Relaxed structures from a DFT study of a vacancy of Y in Y2O3 (Ia-3)

They can include metastable forms and reference structures, such as a clean host or a free molecule. Learned potentials proposed many of the starting structures, and made any amorphous part.

A periodic cell (O96Y63, charge -3), relaxed in r2SCAN:
159
Lattice="0 -10.6089 -10.6089 10.6089 0 10.6089 -10.6089 -10.6089 0" pbc="T T T"
O -1.617 -11.872 -9.469
O -4.166 -14.297 -9.345
O -6.571 -17.104 -8.907
Y -7.949 -18.581 -7.961
Y -4.964 -15.916 -7.954
Y -2.668 -13.246 -7.971
Y -0.348 -10.594 -7.988
O -6.575 -14.743 -6.905
O -4.042 -11.748 -6.92
O 1.271 -9.469 -6.899
O -6.454 -19.629 -6.563
O -4.151 -17.52 -6.574
O -1.169 -12.21 -6.599
O -3.705 -14.618 -6.472
O -1.602 -9.339 -6.474
O -8.991 -17.199 -6.435
Y -5.32 -13.23 -5.651
Y 0.002 -7.962 -5.65
Y -2.653 -16.244 -5.31
Y -7.952 -15.567 -5.302
Y -2.651 -10.95 -5.301
Y 2.652 -10.268 -5.303
Y -5.306 -18.566 -4.963
Y -0.006 -13.26 -4.974
O -3.71 -19.946 -4.164
O -1.63 -14.612 -4.168
O 1.588 -11.868 -4.155
O -6.916 -17.192 -4.142
O -3.604 -9.343 -4.113
O -1.18 -17.499 -4.049
O -6.445 -14.318 -4.032
O -4.127 -12.234 -4.035
O 1.161 -8.998 -4.025
O -1.132 -6.923 -4.019
O -4.046 -17.062 -3.715
O -9.324 -14.782 -3.685
O 1.255 -14.734 -3.718
O -1.271 -11.764 -3.697
O 4.025 -9.447 -3.693
Y -2.648 -18.557 -2.667
Y -5.646 -15.914 -2.652
Y -2.653 -13.261 -2.652
Y 2.636 -13.266 -2.66
Y -4.969 -10.605 -2.668
Y 0.34 -10.608 -2.652
Y 5.65 -10.607 -2.657
Y 2.652 -7.957 -2.652
Y -0.337 -15.917 -2.636
Y -7.942 -13.256 -2.643
Y -2.658 -7.965 -2.636
Y -0.347 -5.307 -2.646
O -1.335 -20.047 -1.645
O -4.035 -14.759 -1.606
O -6.56 -11.788 -1.585
O 4.018 -11.74 -1.618
O -1.26 -9.46 -1.589
O 1.278 -6.466 -1.611
O 1.117 -16.847 -1.387
O -1.179 -14.288 -1.268
O -9.419 -12.31 -1.265
O 1.139 -12.204 -1.271
O -4.126 -9.023 -1.255
O 6.435 -8.99 -1.285
O 4.142 -6.916 -1.278
O -1.171 -3.703 -1.27
O -1.702 -17.179 -1.191
O 3.658 -14.579 -1.17
O 6.905 -11.871 -1.166
O 1.611 -9.33 -1.161
O -6.894 -14.654 -1.148
O -3.676 -11.91 -1.135
O -1.596 -6.576 -1.139
Y 0.046 -18.531 -0.369
Y 5.285 -13.264 -0.372
Y -5.299 -13.262 -0.33
Y 0 -7.957 -0.34
Y 2.686 -16.283 -0.046
Y -2.655 -15.572 -0.002
Y 2.647 -10.955 -0.002
Y -7.973 -10.945 -0.003
Y -2.653 -10.279 0.006
Y 7.958 -10.236 -0.019
Y 2.651 -5.645 0
Y -2.684 -4.958 -0.015
Y 0.014 -13.292 0.347
Y 5.301 -7.951 0.347
Y -5.309 -7.94 0.337
Y 0.002 -2.654 0.342
O 3.685 -9.323 1.132
O 1.625 -14.645 1.185
O -1.601 -11.904 1.169
O -6.891 -9.354 1.18
O -3.68 -6.573 1.178
O 6.905 -6.575 1.171
O 1.606 -4.034 1.155
O 1.171 -17.559 1.335
O -4.137 -14.313 1.296
O -6.441 -12.238 1.302
O 4.137 -12.21 1.262
O -1.155 -9.002 1.271
O 9.424 -8.983 1.269
O 1.148 -6.893 1.259
O -1.264 -14.774 1.616
O 1.27 -11.779 1.602
O -4.004 -9.473 1.629
O 6.566 -9.443 1.602
O 4.032 -6.444 1.596
O -1.296 -4.136 1.601
O 1.268 -1.178 1.626
Y 0.372 -15.933 2.65
Y -2.638 -13.276 2.668
Y 2.652 -13.261 2.653
Y -5.635 -10.615 2.653
Y -0.342 -10.606 2.651
Y 4.931 -10.59 2.655
Y -2.653 -7.957 2.653
Y 7.956 -7.957 2.653
Y 2.643 -7.941 2.658
Y 0.33 -5.299 2.652
Y 5.651 -5.32 2.684
Y 2.652 -2.652 2.653
O 1.265 -9.418 3.604
O -4.009 -11.777 3.705
O 9.346 -6.471 3.704
O -1.302 -6.44 3.676
O 4.035 -4.127 3.68
O 1.166 -14.312 4.043
O -1.14 -12.225 4.042
O 4.133 -8.964 3.97
O 6.488 -6.931 4.037
O 1.135 -3.676 4.004
O 3.678 -11.877 4.121
O -1.626 -9.34 4.127
O 1.585 -6.56 4.126
O 6.92 -4.041 4.165
O 3.697 -1.271 4.15
Y 0.003 -7.973 4.968
Y 5.301 -2.65 4.964
Y -2.622 -10.956 5.32
Y 7.954 -5.677 5.324
Y 2.668 -4.968 5.309
Y 2.617 -10.239 5.352
Y 0.018 -13.259 5.677
Y 5.257 -7.992 5.675
O 3.916 -6.422 6.239
O 0.933 -9.221 6.423
O 1.645 -11.944 6.476
O 9.007 -4.043 6.471
O 4.113 -3.603 6.571
O 6.474 -1.601 6.575
O 4.186 -9.675 6.692
O -1.269 -11.793 6.931
O 6.638 -6.475 6.95
Y 4.934 -5.351 7.922
Y 0.369 -10.562 7.992
Y 7.956 -2.652 7.957
O 6.572 -4.12 8.984
O 4.37 -6.692 9.492
O 1.387 -9.491 9.676
